Relaxed crystal structures

Fe3Si2O8 (C2/m), relaxed in r2SCAN+U:
{"group": "C2/m", "cell": {"a": 9.587, "b": 5.897, "c": 5.551, "beta": 123.32}, "sites": [["Fe", "2c", 0, 0, 0.5], ["Fe", "4e", 0.25, 0.25, 0], ["Si", "4i", 0.3841, 0, 0.6213], ["O", "4i", 0.2608, 0, 0.7491], ["O", "4i", 0.2605, 0, 0.2659], ["O", "8j", 0.4987, 0.2288, 0.74]]}

Fe2SiO6 (P312), relaxed in r2SCAN+U:
{"group": "P312", "cell": {"a": 4.679, "c": 4.331}, "sites": [["Fe", "1a", 0, 0, 0], ["Fe", "1f", "2/3", "1/3", 0.5], ["Si", "1d", "1/3", "2/3", 0.5], ["O", "6l", 0.3504, 0.9883, 0.2723]]}

Fe2SiO6 (P42/mnm), relaxed in r2SCAN+U:
{"group": "P4_2/mnm", "cell": {"a": 4.489, "c": 8.335}, "sites": [["Fe", "4e", 0, 0, 0.3333], ["Si", "2a", 0, 0, 0], ["O", "4f", 0.297, 0.297, 0], ["O", "8j", 0.3192, 0.3192, 0.343]]}
